Relaxed surfaces of BiCoO3 (Pnma)

Miller indices refer to the conventional cell with roughly a = 5.5 Å, b = 7.6 Å, c = 5.4 Å. A slab's termination, or an adsorbate's site, needn't be the most stable one. Unless it was free, the lattice is the bulk crystal's, which may come from another functional.

A (121) slab (12 Bi, 12 Co and 36 O atoms, net moment 4 μB), relaxed in r2SCAN+U with the first 22 atoms held:
60
Lattice="7.7206 0 0 -0.1973 11.0547 0 0 0 22.4477" pbc="T T F"
O 0.579 1.731 9.662
O 0.475 4.62 9.993
O 3.38 6.907 10.023
O 7.246 10.004 10.139
O 3.72 1.215 10.191
O 5.98 3.041 10.694
Bi 1.879 0.334 11.094
Bi 5.753 0.344 11.085
O 2.022 9.027 11.141
Co 0.099 2.972 11.224
Co 3.959 2.972 11.224
Co 0 8.499 11.224
Co 3.86 8.499 11.224
O 5.699 7.971 11.307
Bi 2.165 5.6 11.363
Bi 6.039 5.609 11.353
O 1.937 2.902 11.754
O 4.198 4.728 12.257
O 0.475 6.994 12.308
O 4.341 10.091 12.425
O 7.443 1.324 12.455
O 7.339 4.213 12.785
O 3.714 1.847 7.448
O 7.152 9.97 7.422
O 7.538 4.028 7.474
O 4.22 7.643 7.55
O 2.218 5.442 7.851
Bi 1.889 3.268 8.294
Co 3.936 0.431 8.443
Bi 5.681 3.101 8.43
Co -0.032 5.598 8.412
Co 3.884 5.915 8.411
Bi 5.962 8.576 8.546
Co 0.095 0.199 8.551
O 6.04 0.875 8.645
O 5.669 5.529 8.725
Bi 2.269 8.542 8.671
O 1.766 10.775 8.704
O 0.151 7.336 9.075
O 4.194 9.749 9.314
O 3.537 3.957 9.651
O 4.414 1.981 12.746
O 3.493 7.299 13.104
O 7.447 9.727 13.276
O 2.25 0.288 13.682
O 5.873 6.232 13.684
O 1.957 5.05 13.763
Bi 5.461 8.49 13.838
Co 0.131 5.893 13.915
Co 4.053 0.045 14.046
Co 0.188 0.326 14.022
Bi 2.249 2.902 14.047
Co 4.003 5.519 13.99
Bi 1.866 8.558 13.974
Bi 6.06 2.71 14.163
O 5.711 0.55 14.601
O 0.392 1.931 14.942
O 4.185 4.09 15.006
O 3.667 9.375 14.973
O 0.628 7.116 15.085

A (121) slab (12 Bi, 12 Co and 36 O atoms), relaxed in r2SCAN+U with the first 22 atoms held:
60
Lattice="7.7206 0 0 -0.1973 11.0547 0 0 0 22.4477" pbc="T T F"
O 0.579 1.731 8.411
O 0.475 4.62 8.741
O 3.38 6.907 8.771
O 3.72 1.215 8.94
O 7.246 10.004 8.888
O 5.98 3.041 9.443
Bi 1.879 0.334 9.843
Bi 5.753 0.344 9.833
O 2.022 9.027 9.89
Co 0.099 2.972 9.973
Co 3.959 2.972 9.973
Co 0 8.499 9.973
Co 3.86 8.499 9.973
Bi 2.165 5.6 10.112
Bi 6.039 5.609 10.102
O 5.699 7.971 10.055
O 1.937 2.902 10.502
O 4.198 4.728 11.005
O 0.475 6.994 11.057
O 7.443 1.324 11.204
O 4.341 10.091 11.174
O 7.339 4.213 11.534
O 7.111 9.91 6.116
O 3.729 1.895 6.207
O 4.029 7.681 6.214
O 7.508 4.114 6.257
O 2.185 5.466 6.618
Bi 1.81 3.312 7.046
Co 3.856 5.939 7.14
Co 3.885 0.449 7.202
Bi 5.622 3.041 7.164
Co -0.053 5.671 7.232
Bi 5.83 8.463 7.205
Co 0.059 0.085 7.286
O 5.929 0.894 7.415
Bi 2.221 8.506 7.368
O 5.661 5.734 7.477
O 1.863 10.754 7.501
O 0.246 7.303 8.1
O 4.223 9.665 8.175
O 3.534 3.969 8.419
O 4.386 1.975 11.525
O 3.498 7.334 11.768
O 7.477 9.696 11.846
O 5.857 6.244 12.445
O 2.258 0.209 12.469
O 1.989 5.051 12.53
Bi 5.5 8.491 12.577
Co 0.249 0.274 12.713
Co 4.033 5.494 12.744
Co 0.138 5.859 12.66
Bi 1.891 8.537 12.739
Co 4.063 0.005 12.805
Bi 2.294 2.902 12.781
Bi 6.107 2.634 12.899
O 5.736 0.479 13.325
O 0.41 1.832 13.688
O 4.189 4.05 13.74
O 3.693 9.318 13.731
O 0.609 7.089 13.83

A (121) slab (12 Bi, 12 Co and 36 O atoms), relaxed in r2SCAN+U with the first 18 atoms held:
60
Lattice="7.7206 0 0 -0.1973 11.0547 0 0 0 22.4477" pbc="T T F"
O 7.111 9.91 6.117
O 3.729 1.895 6.208
O 4.029 7.681 6.215
O 7.508 4.114 6.258
O 2.185 5.466 6.619
Bi 1.81 3.312 7.047
Co 3.856 5.939 7.141
Co 3.885 0.449 7.203
Bi 5.622 3.041 7.165
Co -0.053 5.671 7.234
Bi 5.83 8.463 7.207
Co 0.059 0.085 7.287
O 5.929 0.894 7.417
Bi 2.221 8.506 7.369
O 5.661 5.734 7.478
O 1.863 10.754 7.502
O 0.246 7.303 8.101
O 4.223 9.665 8.177
O 0.593 1.691 8.426
O 3.507 3.952 8.39
O 0.626 4.45 8.729
O 3.36 7.006 8.746
O 7.259 10.016 8.925
O 3.722 1.222 9.026
O 5.919 3.052 9.336
Bi 1.874 0.346 9.722
Bi 5.769 0.374 9.792
O 2.025 9.02 9.754
Co 0.084 3.005 9.977
Co 3.953 2.999 9.975
Co 0.005 8.54 9.974
Co 3.854 8.52 9.969
Bi 2.134 5.584 10.076
Bi 6.061 5.676 10.205
O 5.687 8.056 10.193
O 1.964 2.913 10.619
O 4.185 4.794 10.866
O 0.443 7.034 10.963
O 7.216 1.565 11.168
O 4.34 10.045 11.191
O 7.3 4.296 11.502
O 4.343 2.066 11.585
O 3.488 7.382 11.799
O 7.441 9.823 11.754
O 5.877 6.298 12.398
O 2.243 0.272 12.471
O 1.968 5.094 12.46
Co 0.241 0.391 12.582
Co 0.175 5.947 12.641
Bi 5.524 8.577 12.558
Co 3.988 5.583 12.655
Bi 1.934 8.651 12.733
Co 4.057 0.078 12.765
Bi 2.326 2.935 12.809
Bi 6.087 2.705 12.906
O 5.717 0.543 13.308
O 0.394 1.903 13.607
O 4.196 4.206 13.704
O 3.672 9.399 13.742
O 0.64 7.195 13.789

A (121) slab with H added as an adsorbate (12 Bi, 12 Co, 1 H and 36 O atoms, net moment 3 μB), relaxed in r2SCAN+U with the first 18 atoms held:
61
Lattice="7.7206 0 0 -0.1973 11.0547 0 0 0 22.4477" pbc="T T F"
O 7.111 9.91 6.117
O 3.729 1.895 6.208
O 4.029 7.681 6.215
O 7.508 4.114 6.258
O 2.185 5.466 6.619
Bi 1.81 3.312 7.047
Co 3.856 5.939 7.141
Co 3.885 0.449 7.203
Bi 5.622 3.041 7.165
Co -0.053 5.671 7.234
Bi 5.83 8.463 7.207
Co 0.059 0.085 7.287
O 5.929 0.894 7.417
Bi 2.221 8.506 7.369
O 5.661 5.734 7.478
O 1.863 10.754 7.502
O 0.246 7.303 8.101
O 4.223 9.665 8.177
O 0.597 1.701 8.417
O 3.512 3.95 8.393
O 0.636 4.462 8.734
O 3.343 7 8.752
O 7.273 10.034 8.934
O 3.714 1.223 9.024
O 5.919 3.042 9.332
Bi 1.865 0.337 9.718
Bi 5.766 0.378 9.79
O 2.04 9.031 9.783
Co 0.088 2.999 9.96
Co 3.945 3.002 9.976
Co 0.005 8.52 9.973
Co 3.868 8.52 9.958
Bi 2.115 5.599 10.106
Bi 6.05 5.681 10.223
O 5.689 8.068 10.197
O 1.96 2.935 10.638
O 4.178 4.781 10.901
O 0.445 7.035 10.941
O 7.221 1.558 11.161
O 4.335 10.044 11.202
O 7.258 4.264 11.471
O 4.349 2.048 11.58
O 3.517 7.37 11.801
O 7.44 9.829 11.788
O 5.91 6.306 12.424
O 2.239 0.23 12.489
Co 0.23 0.402 12.591
O 1.927 5.102 12.553
Co 0.115 5.784 12.621
Bi 5.541 8.574 12.555
Bi 1.969 8.708 12.649
Co 3.99 5.598 12.681
Co 4.072 0.092 12.765
Bi 2.317 2.953 12.822
Bi 6.082 2.724 12.887
O 5.731 0.549 13.317
O 0.404 1.942 13.594
O 4.205 4.239 13.748
O 3.664 9.394 13.742
O 0.606 7.253 13.854
H 0.92 6.937 14.708

A (121) slab with H added as an adsorbate (12 Bi, 12 Co, 1 H and 36 O atoms, net moment 1 μB), relaxed in r2SCAN+U with the first 18 atoms held:
61
Lattice="7.7206 0 0 -0.1973 11.0547 0 0 0 22.4477" pbc="T T F"
O 7.111 9.91 6.117
O 3.729 1.895 6.208
O 4.029 7.681 6.215
O 7.508 4.114 6.258
O 2.185 5.466 6.619
Bi 1.81 3.312 7.047
Co 3.856 5.939 7.141
Co 3.885 0.449 7.203
Bi 5.622 3.041 7.165
Co -0.053 5.671 7.234
Bi 5.83 8.463 7.207
Co 0.059 0.085 7.287
O 5.929 0.894 7.417
Bi 2.221 8.506 7.369
O 5.661 5.734 7.478
O 1.863 10.754 7.502
O 0.246 7.303 8.101
O 4.223 9.665 8.177
O 0.597 1.681 8.434
O 3.538 3.929 8.381
O 0.644 4.444 8.724
O 3.373 6.985 8.754
O 7.272 10.013 8.93
O 3.713 1.208 9.016
O 5.924 3.03 9.344
Bi 1.864 0.318 9.704
O 2.012 9.005 9.684
Bi 5.752 0.412 9.796
Co 0.024 8.466 9.868
Co 0.106 3.029 9.951
Co 3.933 2.984 9.975
Co 3.865 8.503 9.955
Bi 2.195 5.625 10.193
O 5.711 8.061 10.204
Bi 6.005 5.639 10.26
O 1.968 2.892 10.645
O 4.176 4.703 10.97
O 0.432 7.037 10.976
O 7.249 1.573 11.179
O 4.34 10.035 11.17
O 4.39 1.957 11.534
O 7.303 4.313 11.496
O 3.347 7.325 11.605
O 7.498 9.855 11.798
O 5.865 6.325 12.447
Bi 5.638 8.613 12.519
O 2.269 0.266 12.579
Co 0.297 0.404 12.595
O 1.945 5.083 12.577
Co 0.173 5.968 12.67
Bi 1.949 8.656 12.68
Co 4.102 0.062 12.751
Bi 6.113 2.676 12.841
Bi 2.297 2.921 12.817
Co 3.967 5.701 12.769
O 5.774 0.514 13.307
O 0.427 2.008 13.586
O 3.743 9.314 13.677
O 0.616 7.264 13.785
O 4.21 4.243 14.051
H 4.266 4.479 14.983

A (121) slab with H added as an adsorbate (12 Bi, 12 Co, 1 H and 36 O atoms, net moment 1 μB), relaxed in r2SCAN+U with the first 18 atoms held:
61
Lattice="7.7206 0 0 -0.1973 11.0547 0 0 0 22.4477" pbc="T T F"
O 7.111 9.91 6.117
O 3.729 1.895 6.208
O 4.029 7.681 6.215
O 7.508 4.114 6.258
O 2.185 5.466 6.619
Bi 1.81 3.312 7.047
Co 3.856 5.939 7.141
Co 3.885 0.449 7.203
Bi 5.622 3.041 7.165
Co -0.053 5.671 7.234
Bi 5.83 8.463 7.207
Co 0.059 0.085 7.287
O 5.929 0.894 7.417
Bi 2.221 8.506 7.369
O 5.661 5.734 7.478
O 1.863 10.754 7.502
O 0.246 7.303 8.101
O 4.223 9.665 8.177
O 0.597 1.692 8.437
O 3.479 3.95 8.438
O 0.621 4.451 8.746
O 3.364 7.004 8.756
O 7.282 10.018 8.916
O 3.708 1.219 9.018
O 5.911 3.038 9.33
Bi 1.861 0.338 9.713
Bi 5.764 0.416 9.794
O 2.035 9.031 9.773
Co 0.093 2.993 9.976
Co 3.952 2.97 10.019
Co 3.847 8.525 9.984
Co 0.01 8.572 10.019
Bi 2.156 5.563 10.078
Bi 6.045 5.701 10.197
O 5.68 8.072 10.207
O 1.97 2.914 10.675
O 4.214 4.74 10.941
O 0.438 6.987 10.916
O 7.177 1.595 11.187
O 4.353 10.073 11.202
O 4.437 1.906 11.546
O 7.281 4.309 11.498
O 7.448 9.717 11.719
O 3.469 7.402 11.804
O 5.912 6.342 12.373
O 2.215 0.331 12.536
O 1.938 5.126 12.514
Bi 5.606 8.606 12.53
Co 0.24 0.431 12.617
Co 0.189 6.017 12.647
Co 3.979 0.127 12.669
Co 3.989 5.654 12.685
Bi 6.157 2.893 12.817
Bi 1.963 8.704 12.762
Bi 2.285 3.001 12.876
O 5.811 0.472 13.443
O 0.392 2.212 13.591
O 4.257 4.39 13.824
O 0.597 7.286 13.791
O 3.692 9.528 13.762
H 5.817 0.253 14.383

A (121) slab with H added as an adsorbate (12 Bi, 12 Co, 1 H and 36 O atoms, net moment 3 μB), relaxed in r2SCAN+U with the first 18 atoms held:
61
Lattice="7.7206 0 0 -0.1973 11.0547 0 0 0 22.4477" pbc="T T F"
O 7.111 9.91 6.117
O 3.729 1.895 6.208
O 4.029 7.681 6.215
O 7.508 4.114 6.258
O 2.185 5.466 6.619
Bi 1.81 3.312 7.047
Co 3.856 5.939 7.141
Co 3.885 0.449 7.203
Bi 5.622 3.041 7.165
Co -0.053 5.671 7.234
Bi 5.83 8.463 7.207
Co 0.059 0.085 7.287
O 5.929 0.894 7.417
Bi 2.221 8.506 7.369
O 5.661 5.734 7.478
O 1.863 10.754 7.502
O 0.246 7.303 8.101
O 4.223 9.665 8.177
O 0.59 1.709 8.42
O 3.472 3.945 8.457
O 0.626 4.456 8.736
O 3.344 6.991 8.752
O 7.268 10.01 8.905
O 3.724 1.213 9.042
O 5.909 3.038 9.338
Bi 1.872 0.324 9.717
Bi 5.762 0.355 9.788
O 2.029 9.024 9.754
Co 0.072 2.993 9.962
Co 3.956 2.972 10.028
Co -0.001 8.536 9.973
Co 3.868 8.525 9.964
Bi 2.145 5.549 10.064
O 5.699 8.045 10.14
Bi 6.06 5.711 10.234
O 1.95 2.938 10.669
O 4.196 4.765 10.937
O 0.434 7.002 10.922
O 7.157 1.583 11.191
O 4.364 10.045 11.158
O 7.264 4.261 11.506
O 4.374 1.959 11.637
O 7.411 9.801 11.699
O 3.54 7.45 11.856
O 2.131 0.246 12.401
O 5.932 6.352 12.393
Co 0.272 0.429 12.523
O 1.911 5.151 12.534
Bi 5.52 8.694 12.553
Co 4.021 0.244 12.746
Co 3.999 5.68 12.682
Co 0.214 6.113 12.689
Bi 1.984 8.841 12.683
Bi 6.149 2.874 12.83
Bi 2.291 3.018 12.857
O 5.923 0.382 13.363
O 0.398 2.095 13.558
O 4.219 4.35 13.766
O 0.624 7.427 13.775
O 3.651 9.673 13.756
H 5.945 0.252 14.32

A (121) slab with H added as an adsorbate (12 Bi, 12 Co, 1 H and 36 O atoms, net moment 1 μB), relaxed in r2SCAN+U with the first 18 atoms held:
61
Lattice="7.7206 0 0 -0.1973 11.0547 0 0 0 22.4477" pbc="T T F"
O 7.111 9.91 6.117
O 3.729 1.895 6.208
O 4.029 7.681 6.215
O 7.508 4.114 6.258
O 2.185 5.466 6.619
Bi 1.81 3.312 7.047
Co 3.856 5.939 7.141
Co 3.885 0.449 7.203
Bi 5.622 3.041 7.165
Co -0.053 5.671 7.234
Bi 5.83 8.463 7.207
Co 0.059 0.085 7.287
O 5.929 0.894 7.417
Bi 2.221 8.506 7.369
O 5.661 5.734 7.478
O 1.863 10.754 7.502
O 0.246 7.303 8.101
O 4.223 9.665 8.177
O 0.602 1.686 8.432
O 3.477 3.96 8.419
O 0.615 4.443 8.733
O 3.368 6.997 8.759
O 7.274 10.019 8.92
O 3.706 1.214 9.007
O 5.903 3.071 9.325
Bi 1.865 0.352 9.729
O 2.039 9.024 9.745
Bi 5.741 0.392 9.815
Co 0.021 8.515 9.907
Co 0.098 2.987 9.98
Co 3.951 2.962 9.999
Co 3.852 8.501 10.001
Bi 2.169 5.534 10.072
Bi 6.034 5.612 10.182
O 5.716 8.06 10.211
O 1.977 2.905 10.65
O 4.203 4.734 10.923
O 0.548 7.051 10.966
O 7.218 1.572 11.149
O 4.339 10.015 11.246
O 4.403 1.919 11.494
O 7.318 4.313 11.467
O 7.524 9.642 11.729
O 3.493 7.387 11.795
O 5.919 6.311 12.345
O 1.945 5.107 12.506
Bi 5.689 8.538 12.471
O 2.269 0.311 12.566
Co 0.192 5.937 12.608
Bi 1.801 8.634 12.611
Co 4.09 0.161 12.73
Co 0.231 0.391 12.654
Co 3.991 5.634 12.685
Bi 6.14 2.719 12.881
Bi 2.298 2.95 12.858
O 5.796 0.545 13.319
O 0.415 2.185 13.597
O 0.479 7.307 13.715
O 4.229 4.373 13.827
O 3.653 9.516 13.915
H 3.648 9.69 14.863

A (121) slab with H added as an adsorbate (12 Bi, 12 Co, 1 H and 36 O atoms, net moment 1 μB), relaxed in r2SCAN+U with the first 18 atoms held:
61
Lattice="7.7206 0 0 -0.1973 11.0547 0 0 0 22.4477" pbc="T T F"
O 7.111 9.91 6.117
O 3.729 1.895 6.208
O 4.029 7.681 6.215
O 7.508 4.114 6.258
O 2.185 5.466 6.619
Bi 1.81 3.312 7.047
Co 3.856 5.939 7.141
Co 3.885 0.449 7.203
Bi 5.622 3.041 7.165
Co -0.053 5.671 7.234
Bi 5.83 8.463 7.207
Co 0.059 0.085 7.287
O 5.929 0.894 7.417
Bi 2.221 8.506 7.369
O 5.661 5.734 7.478
O 1.863 10.754 7.502
O 0.246 7.303 8.101
O 4.223 9.665 8.177
O 0.606 1.699 8.42
O 3.481 3.964 8.421
O 0.63 4.45 8.729
O 3.366 6.986 8.765
O 7.27 10.016 8.924
O 3.714 1.213 9.02
O 5.915 3.077 9.33
Bi 1.858 0.341 9.745
O 2.022 9.008 9.728
Bi 5.722 0.353 9.837
Co 0.011 8.487 9.878
Co 0.092 2.989 9.968
Co 3.959 2.967 9.99
Co 3.847 8.495 10.003
Bi 2.166 5.539 10.069
Bi 6.046 5.606 10.197
O 5.727 8.052 10.215
O 1.981 2.902 10.645
O 4.197 4.742 10.92
O 0.519 7.052 10.957
O 7.236 1.548 11.135
O 4.317 9.999 11.216
O 4.404 1.96 11.53
O 7.331 4.306 11.462
O 3.513 7.388 11.81
O 7.466 9.733 11.759
O 5.916 6.296 12.361
O 2.111 0.179 12.486
O 1.945 5.093 12.536
Bi 5.66 8.53 12.473
Co 0.195 0.421 12.62
Co 0.199 5.959 12.621
Bi 1.813 8.718 12.587
Co 3.987 5.622 12.682
Co 4.088 0.135 12.784
Bi 2.318 2.941 12.824
Bi 6.086 2.694 12.896
O 5.934 0.564 13.314
O 0.437 2.079 13.555
O 0.471 7.353 13.692
O 4.226 4.305 13.778
O 3.583 9.473 13.945
H 3.555 9.563 14.903

A (121) slab with H added as an adsorbate (12 Bi, 12 Co, 1 H and 36 O atoms, net moment 1 μB), relaxed in r2SCAN+U with the first 18 atoms held:
61
Lattice="7.7206 0 0 -0.1973 11.0547 0 0 0 22.4477" pbc="T T F"
O 7.111 9.91 6.117
O 3.729 1.895 6.208
O 4.029 7.681 6.215
O 7.508 4.114 6.258
O 2.185 5.466 6.619
Bi 1.81 3.312 7.047
Co 3.856 5.939 7.141
Co 3.885 0.449 7.203
Bi 5.622 3.041 7.165
Co -0.053 5.671 7.234
Bi 5.83 8.463 7.207
Co 0.059 0.085 7.287
O 5.929 0.894 7.417
Bi 2.221 8.506 7.369
O 5.661 5.734 7.478
O 1.863 10.754 7.502
O 0.246 7.303 8.101
O 4.223 9.665 8.177
O 0.594 1.684 8.423
O 3.492 3.949 8.426
O 0.634 4.444 8.718
O 3.35 6.966 8.753
O 7.238 10.011 8.934
O 3.711 1.196 9.035
O 5.927 3.031 9.347
Bi 1.856 0.272 9.708
O 1.952 9.02 9.66
Bi 5.737 0.324 9.802
Co 0.034 8.44 9.842
Co 0.102 2.96 9.98
Co 3.952 2.954 9.982
Bi 2.179 5.517 10.042
Co 3.873 8.479 10.001
Bi 6.067 5.611 10.222
O 5.83 7.994 10.325
O 1.974 2.917 10.634
O 4.21 4.744 10.906
O 0.61 7.072 11.036
O 7.217 1.511 11.19
O 4.362 9.987 11.294
O 7.384 4.28 11.467
O 4.353 2.011 11.585
O 7.493 9.781 11.912
O 3.571 7.323 11.992
O 5.95 6.197 12.421
O 2.248 0.331 12.467
O 1.987 5.066 12.537
Bi 5.642 8.465 12.495
Co 0.286 0.407 12.628
Co 0.23 5.883 12.636
Bi 1.813 8.548 12.589
Co 4.008 5.548 12.7
Co 4.045 0.122 12.758
Bi 2.329 2.911 12.826
Bi 6.072 2.698 12.914
O 5.628 0.625 13.456
O 0.384 1.902 13.659
O 4.216 4.136 13.727
O 0.558 7.243 13.756
O 3.575 9.511 13.933
H 3.541 9.725 14.872

A (121) slab with H added as an adsorbate (12 Bi, 12 Co, 1 H and 36 O atoms, net moment 1 μB), relaxed in r2SCAN+U with the first 18 atoms held:
61
Lattice="7.7206 0 0 -0.1973 11.0547 0 0 0 22.4477" pbc="T T F"
O 7.111 9.91 6.117
O 3.729 1.895 6.208
O 4.029 7.681 6.215
O 7.508 4.114 6.258
O 2.185 5.466 6.619
Bi 1.81 3.312 7.047
Co 3.856 5.939 7.141
Co 3.885 0.449 7.203
Bi 5.622 3.041 7.165
Co -0.053 5.671 7.234
Bi 5.83 8.463 7.207
Co 0.059 0.085 7.287
O 5.929 0.894 7.417
Bi 2.221 8.506 7.369
O 5.661 5.734 7.478
O 1.863 10.754 7.502
O 0.246 7.303 8.101
O 4.223 9.665 8.177
O 0.611 1.737 8.406
O 3.492 3.978 8.421
O 3.333 6.997 8.749
O 0.63 4.487 8.753
O 3.678 1.248 9.008
O 7.257 10.139 8.955
O 5.911 3.054 9.326
Bi 1.832 0.331 9.714
Bi 5.773 0.396 9.777
O 2.062 9.018 9.832
Co 3.888 8.528 9.946
Co 0.089 2.992 9.964
Co 3.936 3.005 9.987
Co -0.004 8.511 9.972
Bi 2.118 5.588 10.072
Bi 6.068 5.658 10.201
O 5.672 8.022 10.266
O 1.961 2.972 10.669
O 4.209 4.773 10.96
O 0.464 6.894 11.005
O 7.252 1.541 11.132
O 4.343 10.031 11.237
O 7.256 4.223 11.452
O 4.367 2.042 11.577
O 3.559 7.343 11.942
O 7.422 9.839 11.934
O 2.242 0.35 12.509
O 6 6.221 12.542
Co 0.143 5.893 12.645
Bi 5.487 8.599 12.601
Bi 1.986 8.804 12.597
Co 4.091 0.161 12.748
Co 0.121 0.428 12.654
O 1.811 5.097 12.713
Co 3.985 5.596 12.726
Bi 2.264 2.885 12.842
Bi 6.049 2.806 12.872
O 5.769 0.589 13.31
O 0.365 2.013 13.607
O 4.196 4.26 13.802
O 3.652 9.502 13.755
O 0.637 7.421 13.889
H 0.959 7.133 14.75

A (121) slab with H added as an adsorbate (12 Bi, 12 Co, 1 H and 36 O atoms, net moment 1 μB), relaxed in r2SCAN+U with the first 18 atoms held:
61
Lattice="7.7206 0 0 -0.1973 11.0547 0 0 0 22.4477" pbc="T T F"
O 7.111 9.91 6.117
O 3.729 1.895 6.208
O 4.029 7.681 6.215
O 7.508 4.114 6.258
O 2.185 5.466 6.619
Bi 1.81 3.312 7.047
Co 3.856 5.939 7.141
Co 3.885 0.449 7.203
Bi 5.622 3.041 7.165
Co -0.053 5.671 7.234
Bi 5.83 8.463 7.207
Co 0.059 0.085 7.287
O 5.929 0.894 7.417
Bi 2.221 8.506 7.369
O 5.661 5.734 7.478
O 1.863 10.754 7.502
O 0.246 7.303 8.101
O 4.223 9.665 8.177
O 0.601 1.7 8.417
O 3.513 3.957 8.385
O 0.638 4.465 8.743
O 3.338 6.998 8.752
O 7.275 10.025 8.932
O 3.714 1.232 9.021
O 5.913 3.027 9.328
Bi 1.868 0.349 9.718
Bi 5.764 0.395 9.784
O 2.039 9.035 9.778
Co 0.088 3.004 9.962
Co 3.95 3.012 9.97
Co 0.015 8.527 9.96
Co 3.867 8.523 9.95
Bi 2.123 5.609 10.114
Bi 6.076 5.692 10.243
O 5.688 8.072 10.196
O 1.979 2.941 10.643
O 4.19 4.789 10.894
O 0.429 7.05 10.966
O 7.245 1.551 11.141
O 4.336 10.054 11.194
O 7.27 4.244 11.473
O 4.37 2.042 11.574
O 3.513 7.384 11.799
O 7.448 9.835 11.773
O 5.89 6.302 12.428
O 2.254 0.238 12.487
Bi 5.533 8.589 12.537
Co 0.214 0.406 12.59
O 1.969 5.093 12.582
Bi 1.988 8.759 12.647
Co 4.005 5.591 12.683
Co 0.154 5.842 12.698
Co 4.096 0.114 12.756
Bi 2.335 2.937 12.82
Bi 6.093 2.742 12.877
O 5.771 0.543 13.291
O 0.422 1.956 13.583
O 4.248 4.222 13.745
O 3.688 9.426 13.742
O 0.665 7.345 13.946
H 1.02 7.066 14.794

A (121) slab with H added as an adsorbate (12 Bi, 12 Co, 1 H and 36 O atoms, net moment 1 μB), relaxed in r2SCAN+U with the first 18 atoms held:
61
Lattice="7.7206 0 0 -0.1973 11.0547 0 0 0 22.4477" pbc="T T F"
O 7.111 9.91 6.117
O 3.729 1.895 6.208
O 4.029 7.681 6.215
O 7.508 4.114 6.258
O 2.185 5.466 6.619
Bi 1.81 3.312 7.047
Co 3.856 5.939 7.141
Co 3.885 0.449 7.203
Bi 5.622 3.041 7.165
Co -0.053 5.671 7.234
Bi 5.83 8.463 7.207
Co 0.059 0.085 7.287
O 5.929 0.894 7.417
Bi 2.221 8.506 7.369
O 5.661 5.734 7.478
O 1.863 10.754 7.502
O 0.246 7.303 8.101
O 4.223 9.665 8.177
O 0.59 1.698 8.456
O 3.444 3.972 8.474
O 0.639 4.462 8.707
O 3.35 6.941 8.762
O 7.259 10.005 8.949
O 3.7 1.192 9.028
O 5.902 3.032 9.324
O 1.97 9.003 9.643
Bi 1.86 0.244 9.718
Bi 5.728 0.301 9.827
Co 0.045 8.404 9.835
Co 0.104 2.935 9.967
Co 3.958 2.923 10.009
Bi 2.208 5.465 10.013
Co 3.889 8.455 10.014
Bi 6.076 5.572 10.236
O 5.843 7.986 10.352
O 2.001 2.916 10.682
O 4.225 4.705 10.958
O 0.622 7.061 11.03
O 7.236 1.462 11.181
O 4.366 9.972 11.314
O 7.385 4.192 11.376
O 4.4 1.943 11.562
O 7.518 9.79 11.954
O 3.62 7.284 12.05
O 2.266 0.375 12.532
O 6.043 6.147 12.455
Bi 5.673 8.415 12.525
Bi 1.831 8.594 12.572
Co 0.276 0.403 12.652
O 1.904 5.059 12.661
Co 4.008 5.54 12.745
Co 0.291 5.928 12.68
Co 4.087 0.114 12.781
Bi 6.09 2.717 12.879
Bi 2.311 2.853 12.857
O 5.679 0.626 13.455
O 0.39 1.965 13.642
O 0.528 7.42 13.747
O 4.234 4.153 13.77
O 3.588 9.52 13.952
H 3.538 9.705 14.895

A (121) slab with H added as an adsorbate (12 Bi, 12 Co, 1 H and 36 O atoms, net moment 1 μB), relaxed in r2SCAN+U with the first 18 atoms held:
61
Lattice="7.7206 0 0 -0.1973 11.0547 0 0 0 22.4477" pbc="T T F"
O 7.111 9.91 6.117
O 3.729 1.895 6.208
O 4.029 7.681 6.215
O 7.508 4.114 6.258
O 2.185 5.466 6.619
Bi 1.81 3.312 7.047
Co 3.856 5.939 7.141
Co 3.885 0.449 7.203
Bi 5.622 3.041 7.165
Co -0.053 5.671 7.234
Bi 5.83 8.463 7.207
Co 0.059 0.085 7.287
O 5.929 0.894 7.417
Bi 2.221 8.506 7.369
O 5.661 5.734 7.478
O 1.863 10.754 7.502
O 0.246 7.303 8.101
O 4.223 9.665 8.177
O 0.602 1.718 8.421
O 3.516 3.95 8.389
O 0.619 4.458 8.729
O 3.37 6.997 8.761
O 3.686 1.226 9.012
O 7.254 10.14 8.956
O 5.919 3.062 9.352
Bi 1.837 0.315 9.706
O 2.048 9.022 9.744
Bi 5.763 0.359 9.787
Co -0.029 8.474 9.878
Co 0.092 2.988 9.98
Co 3.928 2.976 9.965
Co 3.84 8.519 10
Bi 2.122 5.574 10.078
Bi 6.033 5.62 10.19
O 5.688 8.06 10.272
O 1.956 2.935 10.636
O 4.191 4.767 10.882
O 0.621 7.075 11.113
O 7.211 1.53 11.197
O 4.334 10.022 11.28
O 7.345 4.317 11.461
O 4.313 2.056 11.594
O 3.518 7.372 11.885
O 7.453 9.786 11.999
O 5.893 6.248 12.386
O 2.219 0.354 12.478
O 1.972 5.093 12.509
Bi 5.553 8.503 12.523
Co 0.282 0.435 12.646
Bi 1.678 8.507 12.614
Co 4.005 0.141 12.747
Co 3.983 5.582 12.664
Co 0.159 5.87 12.651
Bi 2.32 2.943 12.826
Bi 6.038 2.708 12.92
O 5.563 0.662 13.48
O 0.355 1.931 13.67
O 4.198 4.191 13.716
O 0.492 7.18 13.823
O 3.61 9.508 13.904
H 3.703 9.704 14.842
